Relaxed surfaces of TaY2C2 (P-3m1)

Miller indices refer to the conventional cell with roughly a = 3.4 Å, c = 8.3 Å. A slab's termination, or an adsorbate's site, needn't be the most stable one. Unless it was free, the lattice is the bulk crystal's, which may come from another functional.

A (0001) slab (4 C, 2 Ta and 4 Y atoms, net moment 0.8 μB), relaxed in r2SCAN+D4:
10
Lattice="3.3575 0 0 -1.6787 2.9077 0 0 0 29.2183" pbc="T T F"
Y 1.679 0.969 7.659
C 0 1.938 9.055
Ta 0 0 10.279
C 1.679 0.969 11.514
Y 0 1.938 12.907
Y 1.679 0.969 16.311
C 0 1.938 17.704
Ta 0 0 18.94
C 1.679 0.969 20.164
Y 0 1.938 21.559

A (10-13) slab (12 C, 6 Ta and 12 Y atoms, net moment 2 μB), relaxed in r2SCAN+D4:
30
Lattice="3.3575 0 0 1.6787 12.2915 0 0 0 26.5431" pbc="T T F"
Y 3.357 3.065 7.626
C 1.679 4.649 8.059
C 1.679 7.625 8.443
Y 3.357 9.255 8.402
Ta 3.357 6.046 8.504
Y 1.679 0.85 9.651
C 3.357 2.508 9.998
Ta 1.679 4.013 10.307
C 3.357 5.632 10.508
Y 1.679 7.384 10.854
Y 1.679 11.058 11.701
C 1.679 0.434 12.032
Ta 3.357 1.98 12.246
C 1.679 3.519 12.482
Y 3.357 5.204 12.825
Y 3.357 8.972 13.718
C 1.679 10.657 14.061
Ta 3.357 12.196 14.297
C 3.357 1.45 14.511
Y 1.679 3.118 14.842
Y 1.679 6.792 15.689
C 3.357 8.544 16.035
Ta 1.679 10.163 16.236
C 3.357 11.668 16.545
Y 3.357 1.035 16.892
Ta 3.357 8.13 18.039
Y 3.357 4.922 18.141
C 1.679 6.551 18.101
C 1.679 9.527 18.484
Y 3.357 11.111 18.918

A (01-14) slab (12 C, 6 Ta and 12 Y atoms, net moment 0.5 μB), relaxed in r2SCAN+D4 with the first 18 atoms held:
30
Lattice="3.3575 0 0 0 14.5004 0 0 0 30.5154" pbc="T T F"
C 0 2.376 12.481
Ta 0 4.664 12.653
C 0 6.953 12.825
Y 0 9.344 12.859
Y 1.679 2.317 14.183
C 1.679 4.708 14.217
Ta 1.679 6.997 14.389
C 1.679 9.285 14.562
Y 1.679 11.676 14.596
Y 0 4.649 15.92
C 0 7.04 15.954
Ta 0 9.329 16.126
C 0 11.617 16.298
Y 0 14.009 16.332
Y 1.679 6.981 17.656
C 1.679 9.372 17.69
Ta 1.679 11.661 17.862
C 1.679 13.95 18.035
Y 1.679 1.722 8.064
Y 0 4.6 9.262
C 0 2.164 9.564
Ta 1.679 2.56 11.077
C 1.679 4.621 11.055
Y 1.679 6.991 11.1
Y 0 9.334 19.416
Ta 0 13.766 19.438
C 0 11.705 19.461
C 1.679 14.162 20.951
Y 1.679 11.726 21.253
Y 0 0.103 22.452

A (01-13) slab (12 C, 6 Ta and 12 Y atoms, net moment 0.9 μB), relaxed in r2SCAN+D4:
30
Lattice="3.3575 0 0 -1.6787 12.2915 0 0 0 32.0059" pbc="T T F"
Y 1.679 2.193 7.84
C 0 2.381 9.396
Y 0 4.832 9.505
Ta 1.679 2.524 10.944
C 1.679 4.539 11.284
Y 1.679 6.86 11.7
C 0 2.075 12.311
Ta 0 4.318 12.897
C 0 6.489 13.391
Y 1.679 1.518 13.871
Y 0 8.832 13.876
C 1.679 3.988 14.384
Ta 1.679 6.228 14.933
C 1.679 8.461 15.51
Y 0 3.612 16.014
Y 1.679 10.832 15.992
C 0 5.983 16.496
Ta 0 8.217 17.072
C 0 10.456 17.622
Y 1.679 0.635 18.135
Y 1.679 5.612 18.13
C 1.679 7.955 18.615
Ta 1.679 10.127 19.109
C 0 0.078 19.695
Y 0 7.584 20.306
C 0 9.906 20.722
Ta 0 11.921 21.062
Y 1.679 9.612 22.501
C 1.679 12.064 22.61
Y 0 12.252 24.166
